Relaxed structures from a DFT study of the aqueous oxidation of the Ge-H bond of GeH(GeH3)2-H (a cluster model of germanium) by H2O2; 1 further explicit water, one-step oxidation

They can include metastable forms and fragments. Learned potentials proposed many of the starting structures.

The reactants' complex (3 Ge, 12 H and 3 O atoms, singlet), relaxed in B3LYP-D4 in a continuum of water:
18
pbc="F F F"
Ge -2.148 0.08 0.318
Ge -0.371 -1.49 -0.241
Ge 1.189 -1.797 1.604
H 0.397 -1.011 -1.494
O 1.135 1.775 -2.356
O -0.294 1.741 -2.524
O 1.311 1.999 0.327
H -3.068 -0.53 1.397
H -1.582 1.402 0.88
H -3.009 0.419 -0.917
H -1.009 -2.853 -0.597
H 0.44 -2.232 2.88
H 1.931 -0.479 1.919
H 2.249 -2.869 1.272
H 1.232 1.857 -1.366
H 0.396 2.002 0.653
H 1.696 1.196 0.718
H -0.495 0.787 -2.475

The products' complex (3 Ge, 12 H and 3 O atoms, singlet), relaxed in B3LYP-D4 in a continuum of water:
18
pbc="F F F"
Ge -1.716 2.248 0.563
Ge -0.933 -0.06 0.694
Ge -0.856 -1.271 -1.42
H 0.989 0.451 2.045
O 2.302 1.082 -0.925
O 0.861 0.01 1.19
O 2.174 -2.394 0.814
H -3.223 2.276 0.244
H -0.952 2.988 -0.552
H -1.471 2.97 1.903
H -1.63 -0.86 1.819
H -0.023 -0.476 -2.444
H -0.227 -2.666 -1.232
H -2.289 -1.435 -1.962
H 1.794 0.744 -1.678
H 1.823 0.726 -0.141
H 1.66 -2.796 0.098
H 1.718 -1.537 0.983
